Relaxed structures: Pm-3m SrHg(100) on I4/mmm SrO2(001)

4 cells of SrHg(100) on 5 of SrO2(001), with [001] along [120]; the film is strained by +0.0% and +0.0% in the plane and +0.0% along its normal. The learned potential PET-MAD placed the film on the substrate, for up to three pairs of terminations. DFT then relaxed up to 6 Å on each side of the interface, with the rest of the substrate held and the rest of the film rigid, and the same atoms of each slab alone.

The interface (12 Hg, 60 O and 42 Sr atoms), relaxed in r2SCAN+rVV10:
114
Lattice="3.5317 7.0633 0 -7.0633 3.5317 0 0 0 44.8" pbc="T T F"
O -3.536 3.525 7.209
O -0.004 3.525 7.209
O -3.536 7.056 7.209
O -0.004 7.056 7.209
O 3.528 7.056 7.209
Sr -1.77 1.759 8.008
Sr -5.301 5.291 8.008
Sr -1.77 5.291 8.008
Sr 1.762 5.291 8.008
Sr -1.77 8.822 8.008
O -3.535 3.525 8.717
O -0.003 3.525 8.717
O -3.535 7.057 8.717
O -0.003 7.057 8.717
O 3.528 7.057 8.717
O -1.775 1.771 10.561
O -5.307 5.303 10.561
O -1.775 5.303 10.561
O 1.756 5.303 10.561
O -1.775 8.835 10.561
Sr -3.536 3.532 11.312
Sr -0.005 3.532 11.312
Sr -3.536 7.064 11.312
Sr -0.005 7.064 11.312
Sr 3.527 7.064 11.312
O -1.766 1.766 12.052
O -5.298 5.298 12.052
O -1.766 5.298 12.052
O 1.766 5.298 12.052
O -1.766 8.829 12.052
O 0 0 13.874
O -3.532 3.532 13.874
O 0 3.532 13.874
O -3.532 7.063 13.874
O 0 7.063 13.874
Sr -1.766 1.766 14.623
Sr -5.298 5.298 14.623
Sr -1.766 5.298 14.623
Sr 1.766 5.298 14.623
Sr -1.766 8.829 14.623
O 0 0 15.373
O -3.532 3.532 15.373
O 0 3.532 15.373
O -3.532 7.063 15.373
O 0 7.063 15.373
O -1.766 1.766 17.195
O -5.298 5.298 17.195
O -1.766 5.298 17.195
O 1.766 5.298 17.195
O -1.766 8.829 17.195
Sr 0 0 17.944
Sr -3.532 3.532 17.944
Sr 0 3.532 17.944
Sr -3.532 7.063 17.944
Sr 0 7.063 17.944
O -1.766 1.766 18.693
O -5.298 5.298 18.693
O -1.766 5.298 18.693
O 1.766 5.298 18.693
O -1.766 8.829 18.693
O 0 0 20.515
O -3.532 3.532 20.515
O 0 3.532 20.515
O -3.532 7.063 20.515
O 0 7.063 20.515
Sr -1.776 1.766 21.166
Sr -5.296 5.319 21.157
Sr -1.74 5.308 21.275
Sr -1.791 8.811 21.271
Sr 1.753 5.279 21.535
O 0.003 0.096 21.99
O -0.027 3.447 22.007
O -3.546 3.543 21.981
O -3.551 6.997 22.004
O 0.026 7.129 22.002
O -1.788 5.314 23.812
O -1.755 8.859 23.809
O 1.786 5.29 24.078
Sr -3.555 3.548 24.328
Sr 3.479 7.058 24.391
Sr 0.048 7.071 24.538
Sr 0.013 3.552 24.62
Sr -3.545 7.076 24.574
O -1.794 1.839 24.697
O -5.328 5.206 24.736
O -1.8 5.24 25.3
O -1.78 8.94 25.314
O 0.582 6.966 26.883
O -3.784 6.903 26.971
O 0.05 3.353 27.131
Sr -5.332 5.204 27.23
Sr -2.071 2.051 27.256
Sr 1.784 5.061 27.609
Sr -1.599 6.308 27.567
Hg -1.404 9.213 29.649
Hg -0.095 3.29 29.803
Hg -3.27 4.853 29.979
Hg 2.223 7.269 30.032
Sr -0.597 6.132 31.643
Sr -4.102 7.861 31.552
Sr -5.927 4.411 31.781
Sr -2.451 2.552 31.857
Hg 0.241 3.474 33.601
Hg -3.291 5.24 33.601
Hg 2.007 7.006 33.601
Hg -1.525 8.772 33.601
Sr -2.409 2.586 35.547
Sr -5.94 4.351 35.547
Sr -0.643 6.117 35.547
Sr -4.174 7.883 35.547
Hg 0.24 3.462 37.42
Hg -3.292 5.228 37.42
Hg 2.006 6.993 37.42
Hg -1.526 8.759 37.42

The strained slab of Pm-3m SrHg(100) alone (12 Hg and 12 Sr atoms), relaxed in r2SCAN+rVV10:
24
Lattice="3.5317 7.0633 0 -7.0633 3.5317 0 0 0 23.04" pbc="T T F"
Sr -2.55 2.592 6.774
Sr -6.081 4.358 6.774
Sr -0.784 6.124 6.774
Sr -4.316 7.889 6.774
Hg 0.099 3.476 8.587
Hg -3.433 5.241 8.587
Hg 1.865 7.007 8.587
Hg -1.667 8.773 8.587
Sr -2.55 2.593 10.595
Sr -6.082 4.358 10.595
Sr -0.785 6.124 10.595
Sr -4.316 7.89 10.595
Hg 0.097 3.476 12.532
Hg -3.434 5.242 12.532
Hg 1.863 7.008 12.532
Hg -1.669 8.773 12.532
Sr -2.552 2.587 14.478
Sr -6.084 4.353 14.478
Sr -0.787 6.119 14.478
Sr -4.318 7.885 14.478
Hg 0.096 3.463 16.35
Hg -3.435 5.229 16.35
Hg 1.862 6.995 16.35
Hg -1.669 8.761 16.35
